Relaxed surfaces of TaMoN (P4/nmm)

Miller indices refer to the conventional cell with roughly a = 3.1 Å, c = 7.8 Å. A slab's termination, or an adsorbate's site, needn't be the most stable one. Unless it was free, the lattice is the bulk crystal's, which may come from another functional.

A (001) slab with O added as an adsorbate (16 Mo, 16 N, 1 O and 16 Ta atoms), relaxed in RPBE with the first 24 atoms held:
49
Lattice="6.2114 0 0 0 6.2114 0 0 0 28.6909" pbc="T T F"
N 0.776 0.776 6.19
N 3.882 0.776 6.19
N 0.776 3.882 6.19
N 3.882 3.882 6.19
Ta 2.329 2.329 6.581
Ta 5.435 2.329 6.581
Ta 2.329 5.435 6.581
Ta 5.435 5.435 6.581
Mo 0.776 0.776 8.408
Mo 3.882 0.776 8.408
Mo 0.776 3.882 8.408
Mo 3.882 3.882 8.408
Mo 2.329 2.329 9.925
Mo 5.435 2.329 9.925
Mo 2.329 5.435 9.925
Mo 5.435 5.435 9.925
Ta 0.776 0.776 11.789
Ta 3.882 0.776 11.789
Ta 0.776 3.882 11.789
Ta 3.882 3.882 11.789
N 2.329 2.329 12.116
N 5.435 2.329 12.116
N 2.329 5.435 12.116
N 5.435 5.435 12.116
N 0.776 0.776 14.067
N 3.882 0.776 14.069
N 0.776 3.882 14.069
N 3.882 3.882 14.076
Ta 2.331 2.331 14.409
Ta 5.433 2.331 14.409
Ta 2.331 5.433 14.409
Ta 5.433 5.433 14.409
Mo 0.776 0.776 16.274
Mo 3.882 0.776 16.277
Mo 0.776 3.882 16.277
Mo 3.882 3.882 16.289
Mo 2.326 2.326 17.764
Mo 5.438 2.326 17.764
Mo 2.326 5.438 17.764
Mo 5.438 5.438 17.764
Ta 3.882 0.776 19.581
Ta 0.776 3.882 19.581
Ta 3.882 3.882 19.642
N 2.348 2.348 19.963
N 5.417 2.348 19.963
N 2.348 5.417 19.963
N 5.417 5.417 19.963
Ta 0.776 0.776 20.271
O 0.776 0.776 22.02

A (001) slab (16 Mo, 16 N and 16 Ta atoms), relaxed in RPBE with the first 24 atoms held:
48
Lattice="6.2114 0 0 0 6.2114 0 0 0 28.6909" pbc="T T F"
N 0.776 0.776 6.19
N 3.882 0.776 6.19
N 0.776 3.882 6.19
N 3.882 3.882 6.19
Ta 2.329 2.329 6.581
Ta 5.435 2.329 6.581
Ta 2.329 5.435 6.581
Ta 5.435 5.435 6.581
Mo 0.776 0.776 8.408
Mo 3.882 0.776 8.408
Mo 0.776 3.882 8.408
Mo 3.882 3.882 8.408
Mo 2.329 2.329 9.925
Mo 5.435 2.329 9.925
Mo 2.329 5.435 9.925
Mo 5.435 5.435 9.925
Ta 0.776 0.776 11.789
Ta 3.882 0.776 11.789
Ta 0.776 3.882 11.789
Ta 3.882 3.882 11.789
N 2.329 2.329 12.116
N 5.435 2.329 12.116
N 2.329 5.435 12.116
N 5.435 5.435 12.116
N 0.776 0.776 14.073
N 3.882 0.776 14.073
N 0.776 3.882 14.073
N 3.882 3.882 14.072
Ta 2.33 2.33 14.4
Ta 5.435 2.33 14.4
Ta 2.33 5.435 14.4
Ta 5.435 5.435 14.4
Mo 0.776 0.776 16.265
Mo 3.882 0.776 16.266
Mo 0.776 3.882 16.266
Mo 3.882 3.882 16.265
Mo 2.329 2.329 17.78
Mo 5.435 2.329 17.78
Mo 2.329 5.435 17.78
Mo 5.435 5.435 17.78
Ta 0.776 0.776 19.611
Ta 3.882 0.776 19.609
Ta 0.776 3.882 19.609
Ta 3.882 3.882 19.61
N 2.329 2.329 19.994
N 5.435 2.329 19.994
N 2.329 5.435 19.994
N 5.435 5.435 19.994
